Relaxed structures: Fm-3m Ag(100) on P63/mmc Lu(10-10)

7 cells of Ag(100) on 3 of Lu(10-10), with [01-3] along [1-21-3]; the film is strained by +2.1% and −3.8% in the plane and +1.1% along its normal. The learned potential PET-MAD placed the film on the substrate, for up to three pairs of terminations. DFT then relaxed up to 6 Å on each side of the interface, with the rest of the substrate held and the rest of the film rigid, and the same atoms of each slab alone.

The interface (Ag42Lu24), relaxed in r2SCAN+rVV10:
66
Lattice="3.4998 5.4603 0 -6.9997 5.4603 0 0 0 35.84" pbc="T T F"
Lu -1.754 4.093 6.966
Lu 1.745 4.093 6.966
Lu -1.754 9.553 6.966
Lu 0 1.362 7.966
Lu -3.5 6.823 7.966
Lu 0 6.823 7.966
Lu -3.501 4.092 9.832
Lu -0.001 4.092 9.832
Lu -3.5 9.553 9.832
Lu -5.252 6.821 10.84
Lu -1.753 6.821 10.84
Lu 1.747 6.821 10.84
Lu -1.746 4.107 12.893
Lu -1.75 9.542 12.897
Lu 1.752 4.095 12.957
Lu 0.002 1.366 13.764
Lu -3.505 6.805 13.778
Lu 0.007 6.847 13.777
Lu -3.493 4.1 15.882
Lu -0.083 4.119 15.929
Lu -3.414 9.545 15.936
Lu 1.799 6.676 16.565
Lu -1.748 6.838 16.571
Lu -5.292 6.984 16.567
Ag 1.737 4.117 18.383
Ag -1.255 8.914 18.54
Ag -2.261 4.804 18.555
Ag -0.649 2.637 18.723
Ag -6.385 5.61 18.731
Ag 0.135 6.452 18.822
Ag -3.637 7.27 18.82
Ag 1.266 2.19 20.746
Ag -2.763 2.968 20.748
Ag -4.254 5.289 20.741
Ag -0.253 4.514 20.806
Ag 2.216 6.065 20.756
Ag -1.755 6.858 20.836
Ag -3.262 9.201 20.813
Ag -0.758 2.564 22.826
Ag 1.741 4.127 22.836
Ag -2.264 4.898 22.835
Ag -6.255 5.695 22.826
Ag -3.77 7.241 22.849
Ag -1.25 8.82 22.836
Ag 0.254 6.475 22.851
Ag 1.242 2.178 24.899
Ag -2.757 2.958 24.899
Ag -0.258 4.518 24.899
Ag -4.257 5.298 24.899
Ag 2.242 6.079 24.899
Ag -1.757 6.859 24.899
Ag -3.257 9.199 24.899
Ag -0.76 2.566 26.969
Ag 1.74 4.126 26.969
Ag -2.26 4.906 26.969
Ag -6.26 5.686 26.969
Ag 0.24 6.466 26.969
Ag -3.76 7.246 26.969
Ag -1.26 8.806 26.969
Ag 1.239 2.176 29.001
Ag -2.761 2.956 29.001
Ag -0.261 4.516 29.001
Ag -4.261 5.296 29.001
Ag 2.238 6.076 29.001
Ag -1.761 6.856 29.001
Ag -3.261 9.197 29.001

The strained slab of Fm-3m Ag(100) alone (Ag42), relaxed in r2SCAN+rVV10:
42
Lattice="3.4998 5.4603 0 -6.9997 5.4603 0 0 0 24" pbc="T T F"
Ag -0.758 2.573 6.865
Ag 1.742 4.133 6.865
Ag -2.258 4.913 6.865
Ag -6.258 5.694 6.865
Ag 0.242 6.474 6.865
Ag -3.758 7.254 6.865
Ag -1.258 8.814 6.865
Ag 1.244 2.183 8.897
Ag -2.756 2.963 8.897
Ag -0.256 4.523 8.897
Ag -4.256 5.304 8.897
Ag 2.244 6.083 8.897
Ag -1.756 6.864 8.897
Ag -3.256 9.204 8.897
Ag -0.755 2.573 10.967
Ag 1.745 4.133 10.967
Ag -2.255 4.913 10.967
Ag -6.255 5.693 10.967
Ag 0.245 6.473 10.967
Ag -3.755 7.253 10.967
Ag -1.255 8.813 10.967
Ag 1.246 2.183 13.033
Ag -2.753 2.963 13.033
Ag -0.254 4.523 13.033
Ag -4.253 5.303 13.033
Ag 2.246 6.083 13.033
Ag -1.754 6.863 13.033
Ag -3.253 9.204 13.033
Ag -0.756 2.571 15.103
Ag 1.744 4.131 15.103
Ag -2.256 4.911 15.103
Ag -6.256 5.691 15.103
Ag 0.244 6.471 15.103
Ag -3.756 7.251 15.103
Ag -1.256 8.811 15.103
Ag 1.242 2.181 17.135
Ag -2.757 2.961 17.135
Ag -0.258 4.521 17.135
Ag -4.257 5.301 17.135
Ag 2.242 6.081 17.135
Ag -1.757 6.861 17.135
Ag -3.257 9.201 17.135
